Relaxed point defects in MnPd5 (Cmmm)

Each is one defect in a periodic cell, named by the atoms that it adds and removes. Nearby atoms may have rearranged, and its site needn't be the most stable one. Unless it was free, the lattice is the bulk crystal's, which may come from another functional.

One Mn vacancy (Mn11Pd60, net moment 63.5 μB), relaxed in r2SCAN:
71
Lattice="-5.8321 -5.8852 7.8028 5.8321 -5.8852 7.8028 -23.3285 0 15.6056" pbc="T T T"
Pd -1.939 -1.927 3.898
Pd -1.951 -3.935 5.857
Pd 1.951 -3.935 5.857
Pd -3.891 -1.957 5.851
Mn -1.948 -5.885 7.803
Mn 1.948 -5.885 7.803
Pd -3.909 -3.974 7.803
Pd 0 -3.96 7.803
Pd -9.71 -1.936 7.803
Mn -11.664 0 7.803
Pd -7.751 -5.885 9.731
Pd -3.913 -5.885 9.731
Pd -9.713 -3.935 9.748
Pd -5.832 -3.945 9.737
Pd -11.664 -1.957 9.749
Pd 0 -5.885 9.759
Pd -3.893 -7.812 11.701
Pd 0 -7.819 11.706
Mn -9.706 -5.885 11.691
Mn -5.832 -5.885 11.703
Mn -1.959 -5.885 11.691
Pd -11.664 -3.951 11.706
Pd -7.771 -3.958 11.701
Pd -13.603 -1.927 11.708
Pd 0 -9.83 13.672
Pd -5.832 -7.842 13.659
Pd -1.941 -7.843 13.653
Pd -11.664 -5.885 13.65
Pd -7.776 -5.885 13.657
Pd -3.888 -5.885 13.657
Pd -13.605 -3.928 13.653
Pd -9.723 -3.928 13.653
Pd -15.545 -1.95 13.66
Pd -1.923 -9.859 15.606
Pd -11.664 -7.819 15.606
Pd -7.786 -7.821 15.606
Mn -13.606 -5.885 15.606
Mn -9.723 -5.885 15.606
Pd -11.664 -3.952 15.606
Pd -15.542 -3.949 15.606
Pd -21.405 -1.911 15.606
Pd -23.328 -1.94 17.539
Pd -7.783 -9.821 17.551
Pd -13.605 -7.843 17.558
Pd -9.723 -7.843 17.558
Pd -19.44 -5.885 17.555
Pd -15.553 -5.885 17.555
Pd -11.664 -5.885 17.561
Pd -21.387 -3.928 17.558
Pd -17.496 -3.929 17.552
Pd -9.725 -9.843 19.504
Pd -15.557 -7.812 19.51
Pd -11.664 -7.819 19.505
Mn -21.37 -5.885 19.521
Mn -17.496 -5.885 19.508
Mn -13.623 -5.885 19.521
Pd -23.328 -3.951 19.505
Pd -19.436 -3.958 19.51
Pd -11.664 -9.814 21.462
Pd -17.496 -7.825 21.475
Pd -13.616 -7.835 21.463
Pd -23.328 -5.885 21.452
Pd -19.416 -5.885 21.48
Pd -15.577 -5.885 21.48
Pd -13.618 -9.834 23.408
Pd -23.328 -7.81 23.408
Pd -19.42 -7.797 23.408
Pd -19.437 -9.813 25.361
Pd -25.28 -7.835 25.354
Pd -21.377 -7.835 25.354
Pd -21.389 -9.843 27.313

One Pd vacancy (Mn12Pd59, net moment 67 μB), relaxed in r2SCAN:
71
Lattice="-5.8321 -5.8852 7.8028 5.8321 -5.8852 7.8028 -23.3285 0 15.6056" pbc="T T T"
Pd -1.951 -1.925 3.9
Pd -1.949 -3.922 5.856
Pd 1.949 -3.922 5.856
Pd -3.916 -1.956 5.874
Mn -5.832 -5.877 7.803
Mn -1.955 -5.873 7.803
Mn 1.955 -5.873 7.803
Pd -7.749 -3.926 7.803
Pd -3.916 -3.926 7.803
Pd 0 -3.945 7.803
Pd -9.708 -1.933 7.803
Pd -7.772 -5.876 9.746
Pd -3.892 -5.876 9.746
Pd 0 -5.883 9.749
Pd -9.715 -3.922 9.75
Pd -5.832 -3.904 9.738
Pd -11.664 -1.948 9.76
Pd -3.881 -7.81 11.703
Pd 0 -7.816 11.707
Mn -9.723 -5.884 11.701
Mn -5.832 -5.869 11.697
Mn -1.941 -5.884 11.701
Pd -11.664 -3.956 11.701
Pd -7.777 -3.951 11.705
Pd -13.615 -1.925 11.705
Pd -5.832 -7.833 13.649
Pd 0 -9.79 13.67
Pd -1.916 -7.842 13.677
Pd -11.664 -5.922 13.678
Pd -7.788 -5.889 13.657
Pd -3.876 -5.889 13.657
Pd -13.598 -3.942 13.657
Pd -9.73 -3.942 13.657
Pd -15.548 -1.955 13.66
Pd -7.789 -7.818 15.606
Mn -13.58 -5.918 15.606
Mn -9.749 -5.918 15.606
Mn -5.832 -5.891 15.606
Pd -15.545 -3.961 15.606
Pd -11.664 -3.974 15.606
Pd -21.397 -1.934 15.606
Pd -13.58 -7.842 17.534
Pd -9.748 -7.842 17.534
Pd -11.664 -5.922 17.533
Pd -7.781 -9.807 17.552
Pd -19.452 -5.889 17.554
Pd -15.54 -5.889 17.554
Pd -21.394 -3.942 17.554
Pd -17.496 -3.934 17.553
Pd -23.328 -1.951 17.565
Pd -9.719 -9.836 19.508
Pd -15.545 -7.81 19.508
Pd -11.664 -7.816 19.504
Mn -21.387 -5.884 19.51
Mn -17.496 -5.869 19.514
Mn -13.606 -5.884 19.51
Pd -23.328 -3.956 19.51
Pd -19.442 -3.951 19.506
Pd -17.496 -7.836 21.448
Pd -11.664 -9.819 21.461
Pd -13.613 -7.84 21.463
Pd -23.328 -5.883 21.462
Pd -19.437 -5.876 21.465
Pd -15.556 -5.876 21.465
Pd -13.616 -9.846 23.408
Pd -23.328 -7.815 23.408
Pd -19.428 -7.819 23.408
Pd -19.431 -9.827 25.357
Pd -25.277 -7.84 25.354
Pd -21.38 -7.84 25.354
Pd -21.383 -9.836 27.309
